Relaxed structures from a DFT study of O on As's site at the Ga core of the 30° Shockley partial in GaAs (F-43m)

They can include metastable forms and reference structures, such as a clean host or a free molecule. Learned potentials proposed many of the starting structures, and made any amorphous part.

The defect in the perfect supercell (As287Ga288O, charge +1), relaxed in r2SCAN:
576
Lattice="20.8284 -19.6372 0 20.8284 19.6372 0 0 0 16.0337" pbc="T T T"
As 20.836 -17.178 0.001
Ga 23.152 -16.362 0
As 16.197 -13.916 -0.001
As 23.143 -13.909 -0.001
Ga 18.512 -13.094 0.001
Ga 25.457 -13.094 -0.001
As 11.57 -10.645 -0.001
As 18.509 -10.64 0
As 25.448 -10.641 -0.001
Ga 13.883 -9.822 -0.001
Ga 20.823 -9.82 0
Ga 27.761 -9.828 0.001
As 13.883 -7.367 0
As 20.819 -7.365 0.001
As 27.74 -7.377 0.003
Ga 9.258 -6.55 0
Ga 30.041 -6.564 0.003
Ga 16.196 -6.546 0
Ga 23.132 -6.547 0.001
As 9.259 -4.094 0
As 16.198 -4.09 0
As 23.133 -4.093 0.003
As 37.06 -4.102 0.043
Ga 4.639 -3.274 0.001
Ga 11.573 -3.273 0
Ga 18.512 -3.269 0
Ga 25.444 -3.274 0.005
As 4.637 -0.819 0.001
As 11.574 -0.817 0
As 18.511 -0.813 0
As 25.453 -0.821 -0.001
As 39.362 -0.808 0.007
Ga 0.024 0.009 0.002
Ga 6.951 0.002 0
Ga 13.887 0.004 -0.001
Ga 20.826 0.002 0
Ga 34.703 -0.012 0.021
As 27.77 2.447 -0.001
As 6.948 2.457 0
As 13.885 2.461 -0.001
As 20.826 2.457 0
Ga 9.262 3.279 -0.001
Ga 16.196 3.285 -0.001
Ga 23.14 3.272 0
Ga 30.085 3.257 0.001
Ga 37.027 3.267 0.004
As 9.259 5.736 -0.001
As 23.141 5.727 0
As 30.087 5.712 0.001
Ga 18.512 6.549 -0.001
Ga 25.456 6.541 0
Ga 32.398 6.538 -0.001
As 18.512 9.005 0.001
As 25.457 8.996 0
Ga 20.829 9.816 0
Ga 27.773 9.809 0
As 20.832 12.273 0.001
As 27.773 12.265 0
Ga 23.149 13.089 0.001
As 23.151 15.545 0.002
Ga 18.569 16.382 0.005
As 33.545 -4.098 1.878
Ga 19.677 -16.361 2.005
As 19.671 -13.909 2.004
As 26.614 -13.91 2.004
Ga 15.04 -13.097 2.004
Ga 21.986 -13.091 2.004
As 15.04 -10.642 2.003
As 21.981 -10.637 2.004
As 28.923 -10.637 2.004
Ga 17.353 -9.82 2.004
Ga 24.295 -9.82 2.005
Ga 31.233 -9.813 2.006
As 10.414 -7.37 2.004
As 17.352 -7.365 2.004
As 24.289 -7.365 2.006
As 31.236 -7.36 1.998
Ga 12.727 -6.548 2.004
Ga 19.665 -6.544 2.005
Ga 26.6 -6.549 2.009
Ga 33.554 -6.541 2.005
As 5.79 -4.096 2.006
As 12.729 -4.092 2.004
As 19.667 -4.088 2.006
As 26.628 -4.096 1.994
Ga 8.105 -3.275 2.005
Ga 15.043 -3.271 2.004
Ga 21.981 -3.271 2.007
Ga 28.948 -3.277 1.994
Ga 35.845 -3.257 2.013
As 1.167 -0.817 2.007
As 8.105 -0.819 2.004
As 15.043 -0.815 2.004
As 21.984 -0.817 2.005
As 28.934 -0.831 1.992
As 35.88 -0.813 2.01
Ga 31.266 -0.079 1.962
Ga 3.483 0.001 2.005
Ga 10.418 0.003 2.003
Ga 17.355 0.008 2.004
Ga 24.298 -0.001 2.005
Ga 38.196 0.008 2.01
As 31.258 2.395 1.979
As 3.476 2.455 2.005
As 10.416 2.459 2.003
As 17.353 2.465 2.003
As 24.298 2.453 2.005
As 38.19 2.457 2.005
Ga 5.791 3.273 2.004
Ga 12.729 3.281 2.002
Ga 19.669 3.277 2.004
Ga 26.613 3.267 2.003
Ga 33.554 3.261 2.002
As 12.725 5.74 2.002
As 19.668 5.732 2.005
As 26.614 5.72 2.004
As 33.556 5.715 2.001
Ga 8.099 6.546 2.004
Ga 21.984 6.545 2.005
Ga 28.93 6.532 2.005
Ga 15.029 6.583 1.989
As 21.984 9 2.005
As 28.93 8.988 2.005
As 15.017 9.054 1.974
Ga 17.346 9.825 1.999
Ga 24.3 9.814 2.005
Ga 31.242 9.812 2.004
As 17.344 12.282 1.999
As 24.301 12.27 2.006
Ga 19.666 13.089 1.999
Ga 26.618 13.085 2.006
As 19.68 15.545 2.016
Ga 21.999 16.367 2.006
As 20.832 -17.182 4.008
Ga 23.147 -16.364 4.008
As 16.2 -13.91 4.008
As 23.142 -13.91 4.008
Ga 18.514 -13.09 4.008
Ga 25.457 -13.093 4.008
As 11.571 -10.647 4.007
As 18.512 -10.637 4.008
As 25.452 -10.638 4.008
Ga 13.883 -9.823 4.008
Ga 20.825 -9.817 4.008
Ga 27.765 -9.822 4.008
As 13.883 -7.367 4.008
As 20.823 -7.362 4.009
As 27.765 -7.367 4.007
Ga 9.258 -6.551 4.009
Ga 30.079 -6.555 4.005
Ga 16.196 -6.545 4.008
Ga 23.136 -6.545 4.01
As 9.259 -4.096 4.008
As 16.199 -4.089 4.009
As 23.15 -4.091 4.006
As 30.09 -4.1 4
As 37.015 -4.09 4.005
Ga 4.633 -3.276 4.009
Ga 11.573 -3.273 4.008
Ga 18.512 -3.267 4.011
Ga 25.469 -3.276 4.003
Ga 32.398 -3.28 3.954
As 4.634 -0.821 4.009
As 11.573 -0.817 4.008
As 18.512 -0.81 4.01
As 25.463 -0.823 4.005
As 32.409 -0.833 3.998
As 39.347 -0.816 4.01
Ga 0.007 0.003 4.009
Ga 6.949 -0.001 4.008
Ga 13.886 0.005 4.007
Ga 20.828 0.004 4.01
Ga 27.779 -0.009 4.004
Ga 34.716 0.003 4.013
As 27.776 2.443 4.004
As 6.945 2.454 4.008
As 13.884 2.462 4.007
As 20.826 2.459 4.01
As 34.717 2.453 4.007
Ga 30.099 3.233 3.993
Ga 9.259 3.273 4.008
Ga 16.193 3.292 4.003
Ga 23.142 3.272 4.01
Ga 37.03 3.275 4.01
As 9.255 5.728 4.008
As 23.141 5.727 4.01
As 30.093 5.695 4
As 16.187 5.753 3.997
Ga 11.567 6.549 4.008
Ga 25.457 6.539 4.009
Ga 32.4 6.535 4.006
Ga 18.507 6.553 4.006
As 11.564 9.004 4.007
As 18.504 9.009 4.005
As 25.456 8.994 4.01
Ga 13.875 9.827 4.005
Ga 20.822 9.82 4.006
Ga 27.774 9.805 4.011
As 13.875 12.281 4.009
As 20.821 12.275 4.007
As 27.773 12.262 4.01
Ga 16.189 13.093 4.008
Ga 23.14 13.089 4.007
As 23.144 15.544 4.012
Ga 18.505 16.37 4.009
Ga 19.675 -16.362 6.012
As 19.672 -13.909 6.012
As 26.613 -13.911 6.012
Ga 15.042 -13.093 6.012
Ga 21.986 -13.09 6.012
As 15.041 -10.639 6.012
As 21.982 -10.636 6.012
As 28.923 -10.638 6.012
Ga 17.355 -9.818 6.012
Ga 24.296 -9.819 6.012
Ga 31.236 -9.82 6.012
As 10.414 -7.373 6.012
As 17.353 -7.363 6.012
As 24.296 -7.364 6.012
As 31.235 -7.365 6.012
Ga 12.727 -6.549 6.012
Ga 19.666 -6.542 6.012
Ga 26.61 -6.549 6.012
Ga 33.544 -6.539 6.012
As 5.788 -4.097 6.012
As 12.729 -4.093 6.012
As 19.675 -4.087 6.012
As 26.623 -4.095 6.012
As 33.545 -4.088 6.012
Ga 8.103 -3.276 6.012
Ga 15.041 -3.27 6.012
Ga 21.993 -3.271 6.012
Ga 28.938 -3.277 6.012
Ga 35.858 -3.273 6.012
As 1.161 -0.818 6.012
As 8.104 -0.821 6.012
As 15.042 -0.813 6.012
As 21.989 -0.817 6.012
As 28.933 -0.827 6.012
As 35.875 -0.82 6.012
Ga 3.478 -0.001 6.012
Ga 10.417 0 6.012
Ga 17.352 0.014 6.012
Ga 24.306 -0.004 6.012
Ga 31.245 -0.019 6.012
Ga 38.187 0.005 6.012
As 31.251 2.434 6.012
As 3.474 2.453 6.012
As 10.415 2.455 6.012
As 17.348 2.474 6.012
As 24.304 2.451 6.012
As 38.188 2.456 6.012
Ga 5.789 3.272 6.012
Ga 12.727 3.278 6.012
Ga 19.666 3.28 6.012
Ga 26.62 3.263 6.012
Ga 33.559 3.269 6.012
As 12.725 5.733 6.012
As 19.663 5.736 6.012
As 26.617 5.717 6.012
As 33.557 5.721 6.012
Ga 8.098 6.545 6.012
Ga 21.98 6.547 6.012
Ga 28.938 6.515 6.012
Ga 15.036 6.556 6.012
As 15.033 9.012 6.012
As 21.979 9.002 6.012
As 28.933 8.976 6.012
Ga 17.349 9.823 6.012
Ga 24.296 9.814 6.012
Ga 31.242 9.809 6.012
As 17.349 12.279 6.012
As 24.296 12.27 6.012
Ga 19.666 13.093 6.012
Ga 26.614 13.085 6.012
As 19.663 15.547 6.012
Ga 21.982 16.366 6.012
As 20.831 -17.182 8.016
Ga 23.147 -16.364 8.016
As 16.2 -13.91 8.016
As 23.142 -13.91 8.016
Ga 18.514 -13.09 8.016
Ga 25.456 -13.093 8.016
As 11.571 -10.647 8.017
As 18.512 -10.637 8.016
As 25.452 -10.638 8.016
Ga 13.883 -9.823 8.017
Ga 20.825 -9.817 8.016
Ga 27.765 -9.822 8.016
As 13.883 -7.367 8.016
As 20.823 -7.362 8.015
As 27.765 -7.367 8.017
Ga 9.258 -6.551 8.015
Ga 30.079 -6.555 8.019
Ga 16.196 -6.545 8.016
Ga 23.136 -6.545 8.014
As 9.259 -4.096 8.016
As 16.199 -4.089 8.015
As 23.15 -4.091 8.018
As 30.09 -4.101 8.024
As 37.015 -4.09 8.02
Ga 4.633 -3.276 8.015
Ga 11.573 -3.273 8.016
Ga 18.512 -3.267 8.013
Ga 25.469 -3.276 8.02
As 4.634 -0.821 8.015
As 11.573 -0.817 8.017
As 18.512 -0.81 8.014
As 25.463 -0.823 8.019
As 32.409 -0.833 8.026
As 39.347 -0.816 8.014
Ga 0.007 0.003 8.015
Ga 6.949 -0.001 8.016
Ga 13.886 0.005 8.017
Ga 20.828 0.004 8.014
Ga 27.778 -0.009 8.02
Ga 34.716 0.003 8.011
As 27.776 2.443 8.02
As 6.945 2.454 8.016
As 13.884 2.462 8.017
As 20.826 2.458 8.014
As 34.717 2.453 8.017
Ga 30.098 3.233 8.031
Ga 9.259 3.273 8.016
Ga 16.193 3.292 8.022
Ga 23.142 3.272 8.014
Ga 37.03 3.275 8.015
As 9.255 5.728 8.016
As 23.141 5.727 8.014
As 30.093 5.695 8.024
As 16.187 5.753 8.027
Ga 11.567 6.549 8.016
Ga 25.457 6.539 8.015
Ga 32.399 6.535 8.018
Ga 18.507 6.553 8.018
As 11.564 9.004 8.017
As 18.504 9.009 8.019
As 25.456 8.994 8.015
Ga 13.875 9.827 8.019
Ga 20.822 9.819 8.018
Ga 27.774 9.805 8.013
As 13.875 12.281 8.015
As 20.821 12.275 8.018
As 27.773 12.262 8.014
Ga 16.189 13.093 8.016
Ga 23.14 13.089 8.017
As 23.144 15.544 8.013
Ga 18.505 16.37 8.015
Ga 32.398 -3.28 8.07
Ga 19.677 -16.361 10.02
As 19.671 -13.909 10.02
As 26.614 -13.91 10.021
Ga 15.04 -13.097 10.021
Ga 21.986 -13.091 10.02
As 15.04 -10.642 10.021
As 21.981 -10.637 10.02
As 28.923 -10.637 10.02
Ga 17.353 -9.82 10.02
Ga 24.295 -9.82 10.02
Ga 31.233 -9.813 10.018
As 10.414 -7.37 10.02
As 17.352 -7.365 10.02
As 24.289 -7.365 10.018
As 31.236 -7.36 10.027
Ga 12.727 -6.548 10.02
Ga 19.665 -6.544 10.019
Ga 26.6 -6.549 10.015
Ga 33.554 -6.541 10.019
As 5.79 -4.096 10.018
As 12.729 -4.092 10.02
As 19.667 -4.088 10.018
As 26.627 -4.096 10.03
Ga 8.104 -3.275 10.02
Ga 15.043 -3.271 10.02
Ga 21.981 -3.271 10.017
Ga 28.948 -3.277 10.03
Ga 35.845 -3.257 10.011
As 1.167 -0.817 10.017
As 8.104 -0.819 10.02
As 15.043 -0.815 10.02
As 21.984 -0.817 10.019
As 28.934 -0.831 10.033
As 35.88 -0.813 10.015
Ga 3.483 0.001 10.019
Ga 10.418 0.003 10.021
Ga 17.355 0.007 10.02
Ga 24.298 -0.001 10.019
Ga 38.196 0.008 10.015
As 31.259 2.395 10.045
As 3.476 2.455 10.02
As 10.416 2.459 10.021
As 17.353 2.465 10.021
As 24.298 2.453 10.019
As 38.19 2.457 10.019
Ga 5.791 3.273 10.02
Ga 12.729 3.281 10.022
Ga 19.669 3.277 10.02
Ga 26.613 3.266 10.021
Ga 33.554 3.261 10.023
As 12.725 5.74 10.023
As 19.668 5.732 10.02
As 26.614 5.72 10.02
As 33.556 5.715 10.023
Ga 8.099 6.546 10.02
Ga 21.984 6.545 10.02
Ga 28.93 6.532 10.019
Ga 15.029 6.583 10.036
As 21.984 9 10.019
As 28.93 8.988 10.019
As 15.017 9.054 10.05
Ga 17.346 9.825 10.025
Ga 24.3 9.814 10.019
Ga 31.242 9.812 10.02
As 17.344 12.282 10.026
As 24.301 12.269 10.019
Ga 19.666 13.089 10.025
Ga 26.618 13.085 10.019
As 19.68 15.545 10.009
Ga 21.999 16.367 10.019
As 33.545 -4.098 10.146
Ga 31.266 -0.08 10.062
As 20.836 -17.178 12.024
Ga 23.152 -16.362 12.025
As 16.197 -13.916 12.025
As 23.143 -13.909 12.025
Ga 18.512 -13.094 12.024
Ga 25.457 -13.094 12.025
As 11.57 -10.645 12.025
As 18.509 -10.64 12.024
As 25.448 -10.641 12.025
Ga 13.883 -9.822 12.025
Ga 20.823 -9.82 12.024
Ga 27.76 -9.828 12.024
As 13.883 -7.367 12.025
As 20.819 -7.365 12.024
As 27.739 -7.377 12.021
Ga 9.258 -6.55 12.024
Ga 30.04 -6.564 12.021
Ga 16.196 -6.546 12.024
Ga 23.132 -6.547 12.023
As 9.259 -4.094 12.024
As 16.198 -4.09 12.024
As 23.133 -4.093 12.022
As 37.059 -4.102 11.982
Ga 4.639 -3.274 12.023
Ga 11.573 -3.273 12.024
Ga 18.511 -3.269 12.024
Ga 25.444 -3.274 12.019
As 4.637 -0.819 12.024
As 11.573 -0.817 12.025
As 18.511 -0.813 12.024
As 25.453 -0.821 12.025
As 39.362 -0.807 12.018
Ga 0.024 0.009 12.023
Ga 6.951 0.002 12.024
Ga 13.887 0.004 12.025
Ga 20.826 0.002 12.024
Ga 27.767 -0.006 12.031
Ga 34.703 -0.012 12.003
As 27.77 2.447 12.025
As 34.711 2.44 12.028
As 6.948 2.457 12.024
As 13.885 2.461 12.025
As 20.826 2.457 12.024
Ga 9.262 3.279 12.025
Ga 16.196 3.285 12.025
Ga 23.14 3.272 12.024
Ga 30.085 3.257 12.023
Ga 37.026 3.267 12.02
As 9.259 5.736 12.025
As 16.194 5.745 12.027
As 23.141 5.727 12.024
As 30.087 5.712 12.024
Ga 18.512 6.549 12.025
Ga 25.456 6.541 12.024
Ga 32.398 6.538 12.025
Ga 11.572 6.558 12.027
As 11.565 9.02 12.026
As 18.512 9.005 12.023
As 25.457 8.996 12.024
Ga 20.829 9.816 12.025
Ga 27.773 9.809 12.024
As 20.832 12.273 12.023
As 27.773 12.265 12.024
Ga 16.188 13.074 12.041
Ga 23.149 13.089 12.024
As 23.151 15.545 12.022
Ga 18.568 16.382 12.02
As 30.078 -4.119 12.061
As 32.433 -0.939 12.101
Ga 13.853 9.896 12.066
As 13.83 12.397 12.089
Ga 32.427 -3.439 12.306
Ga 19.685 -16.359 14.029
As 19.67 -13.908 14.029
As 26.62 -13.903 14.029
Ga 15.04 -13.096 14.029
Ga 21.986 -13.091 14.029
As 15.04 -10.642 14.029
As 21.978 -10.638 14.029
As 28.932 -10.619 14.029
Ga 17.353 -9.82 14.029
Ga 24.292 -9.822 14.029
Ga 31.251 -9.797 14.029
As 10.414 -7.37 14.029
As 17.352 -7.365 14.029
As 24.283 -7.369 14.029
As 31.212 -7.326 14.029
Ga 26.593 -6.553 14.029
Ga 12.727 -6.548 14.029
Ga 19.665 -6.545 14.029
Ga 33.417 -6.239 14.029
O 33.092 -4.253 14.029
As 5.791 -4.095 14.029
As 12.729 -4.092 14.029
As 19.667 -4.09 14.029
As 26.582 -4.099 14.029
Ga 8.105 -3.274 14.029
Ga 15.042 -3.271 14.029
Ga 21.981 -3.272 14.029
Ga 28.883 -3.286 14.029
Ga 36.296 -3.122 14.03
As 1.171 -0.814 14.029
As 8.105 -0.819 14.029
As 15.043 -0.815 14.029
As 21.982 -0.817 14.029
As 28.928 -0.831 14.029
As 35.883 -0.765 14.029
Ga 3.487 0.004 14.029
Ga 10.418 0.002 14.029
Ga 17.355 0.007 14.029
Ga 24.295 -0.001 14.029
Ga 31.244 -0.006 14.029
Ga 38.24 0.024 14.029
As 31.242 2.442 14.029
As 3.48 2.458 14.029
As 10.416 2.459 14.029
As 17.353 2.464 14.029
As 24.297 2.453 14.029
As 38.191 2.468 14.029
Ga 5.795 3.279 14.029
Ga 12.729 3.279 14.029
Ga 19.669 3.276 14.029
Ga 26.611 3.268 14.029
Ga 33.552 3.265 14.029
As 12.726 5.737 14.029
As 19.669 5.731 14.029
As 26.613 5.722 14.029
As 33.556 5.718 14.029
Ga 21.985 6.544 14.029
Ga 28.929 6.533 14.029
Ga 8.106 6.558 14.029
Ga 15.035 6.564 14.029
As 15.035 9.03 14.029
As 21.985 9 14.029
As 28.929 8.989 14.029
Ga 17.358 9.817 14.029
Ga 24.301 9.815 14.029
Ga 31.242 9.812 14.029
As 17.366 12.274 14.029
As 24.302 12.27 14.029
Ga 19.684 13.089 14.029
Ga 26.618 13.086 14.029
As 19.693 15.546 14.029
Ga 22.01 16.37 14.029
Ga 32.427 -3.438 15.752
As 30.078 -4.119 15.996
As 32.433 -0.939 15.956
Ga 27.767 -0.006 16.027
As 34.711 2.44 16.03
As 16.194 5.745 16.031
Ga 11.572 6.558 16.031
As 11.565 9.02 16.032
Ga 13.853 9.897 15.992
As 13.83 12.397 15.969
Ga 16.188 13.074 16.018
